Relaxed structures: F-43m TiPtGe(110) on F-43m GaAs(110)

1 cell of TiPtGe(110) on 1 of GaAs(110), with [1-10] along [1-10]; the film is strained by −4.8% and −4.8% in the plane and +4.2% along its normal. The learned potential PET-MAD placed the film on the substrate, for up to three pairs of terminations. DFT then relaxed up to 6 Å on each side of the interface, with the rest of the substrate held and the rest of the film rigid, and the same atoms of each slab alone.

The interface (12 As, 12 Ga, 11 Ge, 11 Pt and 11 Ti atoms), relaxed in r2SCAN+rVV10:
57
Lattice="3.9949 0 0 0 5.6497 0 0 0 60.48" pbc="T T F"
As 3.987 1.229 7.114
Ga 1.99 2.421 7.783
Ga 3.994 0.015 9.267
As 1.995 4.246 9.367
As 3.994 1.387 11.333
Ga 1.997 2.811 11.365
Ga 0 0 13.347
As 1.998 4.237 13.347
As 0 1.412 15.344
Ga 1.998 2.825 15.344
Ga 0 0 17.341
As 1.998 4.237 17.341
As 0 1.412 19.339
Ga 1.998 2.825 19.339
Ga 0 0 21.336
As 1.998 4.237 21.336
As 0 1.412 23.334
Ga 1.998 2.825 23.334
As 1.998 4.241 25.332
Ga 0 5.645 25.321
As 0 1.46 27.288
Ga 1.998 2.868 27.356
Ga 0.001 0.158 29.291
As 1.998 4.193 29.387
Ti 0 4.287 31.399
Ge 0 1.338 31.494
Pt 1.998 2.806 31.514
Ti 1.998 1.381 33.604
Pt 0 5.558 33.627
Ge 1.998 4.11 33.657
Ge 0 1.257 35.809
Pt 1.998 2.731 35.808
Ti 0 4.192 35.809
Ti 1.998 1.366 37.988
Ge 1.998 4.084 37.99
Pt 0.001 5.552 37.988
Ge 0 1.259 40.176
Pt 1.998 2.727 40.174
Ti 0 4.191 40.174
Ti 1.998 1.366 42.36
Ge 1.998 4.084 42.362
Pt 0.001 5.552 42.36
Ge 0 1.259 44.548
Pt 1.998 2.727 44.546
Ti 0 4.191 44.546
Ti 1.998 1.366 46.732
Ge 1.998 4.084 46.734
Pt 0.001 5.552 46.733
Ge 0 1.261 48.904
Pt 1.997 2.732 48.918
Ti 0.001 4.19 48.895
Ti 1.998 1.354 51.103
Ge 1.997 4.101 51.084
Pt 0 5.542 51.066
Pt 1.996 2.69 53.171
Ti 3.994 4.213 53.262
Ge 3.992 1.203 53.401

The strained slab of F-43m TiPtGe(110) alone (11 Ge, 11 Pt and 11 Ti atoms), relaxed in r2SCAN+rVV10:
33
Lattice="3.9949 0 0 0 5.6497 0 0 0 35.84" pbc="T T F"
Ge 3.994 1.145 6.724
Pt 1.997 2.705 7.088
Ti 3.994 4.235 7.062
Ti 1.997 1.405 9.169
Ge 1.997 4.131 9.182
Pt 3.994 5.573 9.193
Ge 3.994 1.292 11.364
Pt 1.997 2.77 11.366
Ti 3.994 4.227 11.373
Ti 1.997 1.402 13.546
Ge 1.997 4.12 13.549
Pt 0 5.588 13.547
Ge 3.994 1.295 15.735
Pt 1.997 2.763 15.733
Ti 3.994 4.227 15.733
Ti 1.997 1.402 17.919
Ge 1.997 4.12 17.921
Pt 0 5.588 17.919
Ge 3.994 1.295 20.107
Pt 1.997 2.763 20.105
Ti 3.994 4.227 20.105
Ti 1.997 1.402 22.291
Ge 1.997 4.12 22.293
Pt 0 5.588 22.291
Ge 3.994 1.297 24.463
Pt 1.996 2.768 24.476
Ti 3.994 4.226 24.454
Ge 1.996 4.137 26.642
Pt 3.994 5.578 26.625
Ti 1.997 1.39 26.661
Pt 1.995 2.726 28.73
Ti 3.994 4.249 28.821
Ge 3.991 1.239 28.96
